Relaxed structures: Fm-3m KCl(110) on Cmce BaSiN2(010)

3 cells of KCl(110) on 2 of BaSiN2(010), with [1-1-2] along [001]; the film is strained by +3.6% and −0.9% in the plane and −1.2% along its normal. The learned potential PET-MAD placed the film on the substrate, for up to three pairs of terminations. DFT then relaxed up to 6 Å on each side of the interface, with the rest of the substrate held and the rest of the film rigid, and the same atoms of each slab alone.

The interface (32 Ba, 27 Cl, 27 K, 64 N and 32 Si atoms), relaxed in r2SCAN+rVV10:
182
Lattice="0 7.5741 0 -11.1989 0 0 0 0 53.76" pbc="T T F"
Ba -8.394 0.371 6.646
Ba -2.795 0.371 6.646
Ba -11.195 3.434 6.64
Ba -5.595 3.434 6.64
N -5.6 0.67 7.354
N 0 0.67 7.354
N -8.398 3.132 7.356
N -2.798 3.132 7.356
N -9.798 5.685 7.442
N -6.998 5.688 7.438
N -4.199 5.685 7.442
N -1.398 5.688 7.438
Si -8.396 4.818 7.92
Si -2.797 4.818 7.92
Si -11.197 6.558 7.92
Si -5.598 6.558 7.92
Si -11.196 1.087 9.081
Si -5.597 1.087 9.081
Si -8.396 2.716 9.082
Si -2.796 2.716 9.082
N -9.796 1.901 9.644
N -6.998 1.9 9.645
N -4.196 1.901 9.644
N -1.398 1.9 9.645
N -8.396 4.391 9.653
N -2.797 4.391 9.653
N -11.197 6.987 9.651
N -5.598 6.987 9.651
Ba -11.198 4.317 10.376
Ba -5.598 4.317 10.376
Ba -8.395 7.06 10.373
Ba -2.796 7.06 10.373
Ba -5.599 0.492 12.323
Ba 0 0.492 12.323
Ba -8.399 3.295 12.323
Ba -2.8 3.295 12.323
N -8.399 0.611 13.038
N -2.8 0.611 13.038
N -5.599 3.176 13.038
N 0 3.176 13.038
N -9.799 5.681 13.088
N -6.999 5.681 13.088
N -4.2 5.681 13.088
N -1.4 5.681 13.088
Si -5.599 4.85 13.633
Si 0 4.85 13.633
Si -8.399 6.511 13.633
Si -2.8 6.511 13.633
Si -8.399 1.063 14.753
Si -2.8 1.063 14.753
Si -5.599 2.724 14.753
Si 0 2.724 14.753
N -9.799 1.893 15.298
N -6.999 1.893 15.298
N -4.2 1.893 15.298
N -1.4 1.893 15.298
N -5.599 4.398 15.348
N 0 4.398 15.348
N -8.399 6.963 15.348
N -2.8 6.963 15.348
Ba -8.399 4.279 16.064
Ba -2.8 4.279 16.064
Ba -5.599 7.082 16.064
Ba 0 7.082 16.064
Ba -8.399 0.492 18.008
Ba -2.8 0.492 18.008
Ba -5.599 3.295 18.008
Ba 0 3.295 18.008
N -5.599 0.611 18.724
N 0 0.611 18.724
N -8.399 3.176 18.724
N -2.8 3.176 18.724
N -9.799 5.681 18.773
N -6.999 5.681 18.773
N -4.2 5.681 18.773
N -1.4 5.681 18.773
Si -8.399 4.85 19.318
Si -2.8 4.85 19.318
Si -5.599 6.511 19.318
Si 0 6.511 19.318
Si -5.599 1.063 20.439
Si 0 1.063 20.439
Si -8.399 2.724 20.439
Si -2.8 2.724 20.439
N -9.799 1.893 20.984
N -6.999 1.893 20.984
N -4.2 1.893 20.984
N -1.4 1.893 20.984
N -8.399 4.398 21.033
N -2.8 4.398 21.033
N -5.599 6.963 21.033
N 0 6.963 21.033
Ba -5.599 4.279 21.749
Ba 0 4.279 21.749
Ba -8.399 7.082 21.749
Ba -2.8 7.082 21.749
Ba -5.577 0.464 23.695
Ba -0.021 0.524 23.721
Ba -8.406 3.251 23.658
Ba -2.784 3.279 23.719
N -8.338 0.594 24.359
N -0.01 3.233 24.397
N -9.796 5.688 24.364
N -1.399 5.718 24.439
N -2.868 0.587 24.477
N -5.551 3.115 24.46
N -6.998 5.601 24.458
N -4.194 5.639 24.531
Si -8.394 6.493 24.93
Si -5.591 4.789 25.031
Si -11.195 4.903 24.984
Si -2.798 6.491 25.059
Si -8.375 1.019 26.103
Si -11.197 2.783 26.114
Si -2.804 1.017 26.203
Si -5.578 2.685 26.191
N -9.776 1.914 26.527
N -1.386 1.901 26.576
N -8.43 6.911 26.63
N -6.99 1.842 26.683
N -11.16 4.462 26.715
N -4.205 1.837 26.808
N -5.633 4.364 26.753
N -2.751 6.914 26.791
Ba -8.416 4.235 27.238
Ba -5.72 7.008 27.41
Ba -2.754 4.148 27.488
Ba -11.053 7.351 27.497
K -6.104 2.657 29.389
K -2.929 0.165 29.512
K -10.563 4.631 29.938
Cl -8.667 6.981 29.893
Cl -4.552 5.227 30.009
Cl -1.143 2.385 30.068
Cl -8.33 3.531 31.673
Cl -4.786 1.213 31.793
Cl -1.068 6.246 31.802
K -10.275 1.077 31.915
K -6.634 6.215 31.988
K -2.907 3.723 32.098
K -10.311 4.946 34.041
K -2.879 7.508 34.028
K -6.606 2.418 34.054
Cl -0.953 2.433 34.113
Cl -8.472 7.463 34.133
Cl -4.766 4.974 34.156
K -10.329 1.174 36.256
Cl -4.729 1.174 36.256
Cl -8.462 3.698 36.256
K -2.863 3.698 36.256
K -6.596 6.223 36.256
Cl -0.997 6.223 36.256
K -6.596 2.436 38.435
Cl -0.997 2.436 38.435
K -10.329 4.961 38.435
Cl -4.729 4.961 38.435
Cl -8.462 7.485 38.435
K -2.863 7.485 38.435
K -10.329 1.174 40.615
Cl -4.729 1.174 40.615
Cl -8.462 3.698 40.615
K -2.863 3.698 40.615
K -6.596 6.223 40.615
Cl -0.997 6.223 40.615
K -6.596 2.436 42.794
Cl -0.997 2.436 42.794
K -10.329 4.961 42.794
Cl -4.729 4.961 42.794
Cl -8.462 7.485 42.794
K -2.863 7.485 42.794
K -10.323 1.178 45.009
Cl -4.728 1.18 45.004
Cl -8.461 3.705 45.004
K -2.857 3.703 45.009
K -6.59 6.228 45.009
Cl -0.995 6.23 45.004
K -6.599 2.439 47.049
K -10.332 4.964 47.049
K -2.866 7.488 47.049
Cl -0.994 2.434 47.099
Cl -4.727 4.959 47.099
Cl -8.46 7.484 47.099

The strained slab of Fm-3m KCl(110) alone (27 Cl and 27 K atoms), relaxed in r2SCAN+rVV10:
54
Lattice="0 7.5741 0 -11.1989 0 0 0 0 30.72" pbc="T T F"
Cl -1.002 2.433 6.696
Cl -4.733 4.958 6.696
Cl -8.466 7.481 6.694
K -6.601 2.436 6.764
K -10.337 4.959 6.765
K -2.872 7.485 6.762
K -10.33 1.173 8.779
Cl -4.734 1.178 8.819
Cl -8.467 3.701 8.816
K -2.863 3.701 8.783
K -6.598 6.223 8.781
Cl -1.004 6.227 8.816
K -6.598 2.442 11.026
Cl -0.998 2.445 11.006
K -10.331 4.975 11.028
Cl -4.731 4.968 11.008
Cl -8.467 7.486 11.004
K -2.861 7.495 11.026
K -10.329 1.183 13.184
Cl -4.729 1.183 13.184
Cl -8.462 3.708 13.184
K -2.863 3.708 13.184
K -6.595 6.233 13.184
Cl -0.996 6.233 13.184
K -6.595 2.446 15.363
Cl -0.996 2.446 15.363
K -10.329 4.97 15.363
Cl -4.729 4.97 15.363
Cl -8.462 7.495 15.363
K -2.863 7.495 15.363
K -10.329 1.183 17.542
Cl -4.729 1.183 17.542
Cl -8.462 3.708 17.542
K -2.863 3.708 17.542
K -6.595 6.233 17.542
Cl -0.996 6.233 17.542
K -6.595 2.446 19.721
Cl -0.996 2.446 19.721
K -10.329 4.97 19.721
Cl -4.729 4.97 19.721
Cl -8.462 7.495 19.721
K -2.863 7.495 19.721
K -10.322 1.188 21.936
Cl -4.728 1.19 21.931
Cl -8.461 3.714 21.931
K -2.857 3.713 21.936
K -6.59 6.237 21.936
Cl -0.995 6.239 21.931
K -6.599 2.449 23.977
Cl -0.994 2.444 24.026
K -10.332 4.973 23.977
Cl -4.727 4.968 24.026
Cl -8.46 7.493 24.026
K -2.866 7.498 23.977
